Relaxed surfaces of Sc3TaHf4N8 (R-3m)

Miller indices refer to the conventional cell with roughly a = 6.4 Å, c = 15.6 Å. A slab's termination, or an adsorbate's site, needn't be the most stable one. Unless it was free, the lattice is the bulk crystal's, which may come from another functional.

A (01-12) slab (8 Hf, 16 N, 6 Sc and 2 Ta atoms), relaxed in RPBE with the first 16 atoms held:
32
Lattice="6.4085 0 0 0 6.4254 0 0 0 21.8237" pbc="T T F"
N 1.603 1.69 6.201
N 4.806 1.69 6.201
N 1.605 4.843 6.19
N 4.803 4.843 6.19
Sc 3.204 0.058 6.318
Hf 0 0.044 6.376
Hf 0 3.252 6.358
Ta 3.204 3.28 6.452
N 0 0.036 8.527
N 3.204 0.023 8.536
Sc 1.602 1.649 8.523
Sc 4.806 1.649 8.523
N 0 3.274 8.509
N 3.204 3.261 8.518
Hf 1.602 4.861 8.523
Hf 4.806 4.861 8.523
Ta 0 -0.001 10.711
Hf 3.204 3.277 10.711
Hf 3.204 0.015 10.752
N 1.593 1.631 10.849
N 4.816 1.631 10.849
Sc 0 3.272 10.752
N 1.593 4.859 10.834
N 4.816 4.859 10.834
Hf 1.591 1.634 12.946
Hf 4.817 1.634 12.946
N 0 0.053 13.028
N 3.204 3.205 13.029
Sc 1.588 4.852 12.984
Sc 4.82 4.852 12.984
N 3.204 0.071 13.087
N 0 3.195 13.111

A (01-12) slab with H added as an adsorbate (1 H, 8 Hf, 16 N, 6 Sc and 2 Ta atoms), relaxed in RPBE with the first 16 atoms held:
33
Lattice="6.4085 0 0 0 6.4254 0 0 0 21.8237" pbc="T T F"
N 0 0.043 6.24
N 3.204 0.066 6.237
N 0 3.193 6.219
N 3.204 3.204 6.274
Sc 1.581 4.857 6.343
Sc 4.827 4.857 6.343
Hf 1.584 1.624 6.38
Hf 4.825 1.624 6.38
Ta 0 0.034 8.532
Hf 3.204 0.034 8.532
N 1.602 1.634 8.528
N 4.807 1.634 8.528
Sc 0 3.246 8.532
Hf 3.204 3.246 8.532
N 1.602 4.859 8.536
N 4.807 4.859 8.536
N 3.204 0.036 10.849
Sc 1.629 1.653 10.778
Sc 4.779 1.653 10.778
N 3.204 3.254 10.795
Hf 1.631 4.859 10.776
Hf 4.778 4.859 10.775
N 0 0.039 10.853
N 0 3.269 10.888
Hf 0 0.057 12.952
Sc 3.205 0.063 13.049
Hf 0 3.248 13.002
N 1.593 1.682 13.09
N 4.817 1.681 13.089
Ta 3.203 3.274 13.066
N 1.598 4.847 13.088
N 4.811 4.847 13.087
H 3.203 3.276 14.898

A (01-12) slab with H added as an adsorbate (1 H, 8 Hf, 16 N, 6 Sc and 2 Ta atoms), relaxed in RPBE with the first 16 atoms held:
33
Lattice="6.4085 0 0 0 6.4254 0 0 0 21.8237" pbc="T T F"
N 1.603 1.69 6.201
N 4.806 1.69 6.201
N 1.605 4.843 6.19
N 4.803 4.843 6.19
Sc 3.204 0.058 6.318
Hf 0 0.044 6.376
Hf 0 3.252 6.358
Ta 3.204 3.28 6.452
N 0 0.036 8.527
N 3.204 0.023 8.536
Sc 1.602 1.649 8.523
Sc 4.806 1.649 8.523
N 0 3.274 8.509
N 3.204 3.261 8.518
Hf 1.602 4.861 8.523
Hf 4.806 4.861 8.523
Ta 6.359 0.021 10.719
Hf 3.241 3.25 10.744
Hf 3.241 0.032 10.766
N 4.813 1.629 10.823
Sc 6.384 3.248 10.768
N 1.593 4.867 10.831
N 4.813 4.85 10.845
N 1.595 1.628 10.856
N 3.186 0.061 13.032
N 6.404 0.057 12.97
Hf 1.582 1.633 12.954
N 3.193 3.21 13.004
Sc 1.586 4.845 12.974
Sc 4.817 4.858 13.016
N 0.006 3.206 13.067
Hf 4.806 1.647 13.23
H 4.803 1.571 15.141

A (01-12) slab with H added as an adsorbate (1 H, 8 Hf, 16 N, 6 Sc and 2 Ta atoms), relaxed in RPBE with the first 16 atoms held:
33
Lattice="6.4085 0 0 0 6.4254 0 0 0 21.8237" pbc="T T F"
N 0 0.043 6.24
N 3.204 0.066 6.237
N 0 3.193 6.219
N 3.204 3.204 6.274
Sc 1.581 4.857 6.343
Sc 4.827 4.857 6.343
Hf 1.584 1.624 6.38
Hf 4.825 1.624 6.38
Ta 0 0.034 8.532
Hf 3.204 0.034 8.532
N 1.602 1.634 8.528
N 4.807 1.634 8.528
Sc 0 3.246 8.532
Hf 3.204 3.246 8.532
N 1.602 4.859 8.536
N 4.807 4.859 8.536
N 0 0.04 10.822
N 3.204 0.039 10.845
Sc 1.585 1.609 10.767
Sc 4.823 1.609 10.767
N 3.204 3.255 10.841
Hf 1.59 4.904 10.764
Hf 4.819 4.904 10.764
N 0 3.27 10.879
Ta 3.204 3.249 12.852
Sc 3.204 0.057 13.038
Hf 0 3.256 12.989
N 1.626 1.711 13.087
N 4.782 1.711 13.087
N 1.622 4.817 13.078
N 4.787 4.817 13.078
Hf 0 0.055 13.199
H 0.001 0.035 15.102

A (01-12) slab with N added as an adsorbate (8 Hf, 17 N, 6 Sc and 2 Ta atoms), relaxed in RPBE with the first 16 atoms held:
33
Lattice="6.4085 0 0 0 6.4254 0 0 0 21.8237" pbc="T T F"
N 0 0.043 6.24
N 3.204 0.066 6.237
N 0 3.193 6.219
N 3.204 3.204 6.274
Sc 1.581 4.857 6.343
Sc 4.827 4.857 6.343
Hf 1.584 1.624 6.38
Hf 4.825 1.624 6.38
Ta 0 0.034 8.532
Hf 3.204 0.034 8.532
N 1.602 1.634 8.528
N 4.807 1.634 8.528
Sc 0 3.246 8.532
Hf 3.204 3.246 8.532
N 1.602 4.859 8.536
N 4.807 4.859 8.536
N 3.204 3.284 10.74
Sc 1.633 1.655 10.804
Sc 4.775 1.655 10.804
Hf 1.63 4.858 10.792
Hf 4.778 4.858 10.792
N 0 0.039 10.892
N 3.204 0.028 10.888
N 0 3.272 10.928
Hf 0 0.068 12.996
Sc 3.204 0.044 13.119
N 1.562 1.648 13.096
N 4.847 1.648 13.096
Hf 0 3.249 13.057
N 1.568 4.86 13.057
N 4.841 4.86 13.057
Ta 3.204 3.239 13.507
N 3.204 3.275 15.251

A (01-12) slab with N added as an adsorbate (8 Hf, 17 N, 6 Sc and 2 Ta atoms), relaxed in RPBE with the first 16 atoms held:
33
Lattice="6.4085 0 0 0 6.4254 0 0 0 21.8237" pbc="T T F"
N 0 0.043 6.24
N 3.204 0.066 6.237
N 0 3.193 6.219
N 3.204 3.204 6.274
Sc 1.581 4.857 6.343
Sc 4.827 4.857 6.343
Hf 1.584 1.624 6.38
Hf 4.825 1.624 6.38
Ta 0 0.034 8.532
Hf 3.204 0.034 8.532
N 1.602 1.634 8.528
N 4.807 1.634 8.528
Sc 0 3.246 8.532
Hf 3.204 3.246 8.532
N 1.602 4.859 8.536
N 4.807 4.859 8.536
N 0.016 0.038 10.839
N 3.193 0.027 10.835
Sc 1.608 1.682 10.801
Sc 4.807 1.666 10.787
Hf 1.607 4.834 10.8
Hf 4.806 4.841 10.791
N 3.193 3.272 10.856
N 6.407 3.279 10.931
Hf 0.022 0.074 12.95
N 4.852 1.538 12.915
N 4.852 5.007 12.924
Sc 3.234 0.064 13.03
N 1.578 4.829 13.125
N 1.574 1.697 13.181
Ta 3.259 3.251 13.282
Hf 6.244 3.254 13.288
N 4.419 3.265 14.703

A (01-12) slab (8 Hf, 16 N, 6 Sc and 2 Ta atoms), relaxed in RPBE with the first 16 atoms held:
32
Lattice="6.4085 0 0 0 6.4254 0 0 0 21.8237" pbc="T T F"
N 0 0.043 6.24
N 3.204 0.066 6.237
N 0 3.193 6.219
N 3.204 3.204 6.274
Sc 1.581 4.857 6.343
Sc 4.827 4.857 6.343
Hf 1.584 1.624 6.38
Hf 4.825 1.624 6.38
Ta 0 0.034 8.532
Hf 3.204 0.034 8.532
N 1.602 1.634 8.528
N 4.807 1.634 8.528
Sc 0 3.246 8.532
Hf 3.204 3.246 8.532
N 1.602 4.859 8.536
N 4.807 4.859 8.536
N 3.204 0.041 10.824
Sc 1.612 1.635 10.763
Sc 4.797 1.635 10.763
N 3.204 3.24 10.793
Hf 1.619 4.87 10.778
Hf 4.789 4.87 10.778
N 0 0.041 10.855
N 0 3.265 10.861
Ta 3.204 3.28 12.866
Hf 0 0.043 12.966
Sc 3.204 0.059 13.014
Hf 0 3.25 12.971
N 1.607 1.693 13.117
N 4.802 1.693 13.117
N 1.606 4.837 13.127
N 4.802 4.837 13.127
